Relaxed structures: Ra2ScSbO6

In Ra2ScSbO6, a fraction x of the Ra atoms was replaced by Ca. Every composition used one cell of 10 atoms with 2 of these sites, and the atoms and the lattice relaxed.

Ra2ScSbO6 (Fm-3m), relaxed in PBEsol (VASP):
{"group": "Fm-3m", "cell": {"a": 8.292}, "sites": [["O", "24e", 0, 0, 0.2563], ["Ra", "8c", 0.25, 0.25, 0.25], ["Sb", "4b", 0, 0, 0.5], ["Sc", "4a", 0, 0, 0]]}

Ra2ScSbO6 (Fm-3m), relaxed in r2SCAN-L (VASP):
{"group": "Fm-3m", "cell": {"a": 8.337}, "sites": [["O", "24e", 0, 0, 0.2571], ["Ra", "8c", 0.25, 0.25, 0.25], ["Sb", "4b", 0, 0, 0.5], ["Sc", "4a", 0, 0, 0]]}

Ra2ScSbO6 (Fm-3m), relaxed in revTPSS (VASP):
{"group": "Fm-3m", "cell": {"a": 8.339}, "sites": [["O", "24e", 0, 0, 0.2572], ["Ra", "8c", 0.25, 0.25, 0.25], ["Sb", "4b", 0, 0, 0.5], ["Sc", "4a", 0, 0, 0]]}

RaCaScSbO6 (F-43m), relaxed in PBEsol (VASP):
{"group": "F-43m", "cell": {"a": 8.145}, "sites": [["Ca", "4d", 0.25, 0.25, 0.75], ["O", "24f", 0, 0, 0.2555], ["Ra", "4c", 0.25, 0.25, 0.25], ["Sb", "4b", 0, 0, 0.5], ["Sc", "4a", 0, 0, 0]]}

RaCaScSbO6 (F-43m), relaxed in r2SCAN (VASP):
{"group": "F-43m", "cell": {"a": 8.172}, "sites": [["Ca", "4d", 0.25, 0.25, 0.75], ["O", "24f", 0, 0, 0.2569], ["Ra", "4c", 0.25, 0.25, 0.25], ["Sb", "4b", 0, 0, 0.5], ["Sc", "4a", 0, 0, 0]]}

RaCaScSbO6 (F-43m), relaxed in r2SCAN-L (VASP):
{"group": "F-43m", "cell": {"a": 8.173}, "sites": [["Ca", "4d", 0.25, 0.25, 0.75], ["O", "24f", 0, 0, 0.2562], ["Ra", "4c", 0.25, 0.25, 0.25], ["Sb", "4b", 0, 0, 0.5], ["Sc", "4a", 0, 0, 0]]}

RaCaScSbO6 (F-43m), relaxed in revTPSS (VASP):
{"group": "F-43m", "cell": {"a": 8.194}, "sites": [["Ca", "4d", 0.25, 0.25, 0.75], ["O", "24f", 0, 0, 0.2563], ["Ra", "4c", 0.25, 0.25, 0.25], ["Sb", "4b", 0, 0, 0.5], ["Sc", "4a", 0, 0, 0]]}

Ca2ScSbO6 (Fm-3m), relaxed in r2SCAN-L (VASP):
{"group": "Fm-3m", "cell": {"a": 7.981}, "sites": [["Ca", "8c", 0.25, 0.25, 0.25], ["O", "24e", 0, 0, 0.2552], ["Sb", "4b", 0, 0, 0.5], ["Sc", "4a", 0, 0, 0]]}

Ca2ScSbO6 (Fm-3m), relaxed in revTPSS (VASP):
{"group": "Fm-3m", "cell": {"a": 8.024}, "sites": [["Ca", "8c", 0.25, 0.25, 0.25], ["O", "24e", 0, 0, 0.2554], ["Sb", "4b", 0, 0, 0.5], ["Sc", "4a", 0, 0, 0]]}
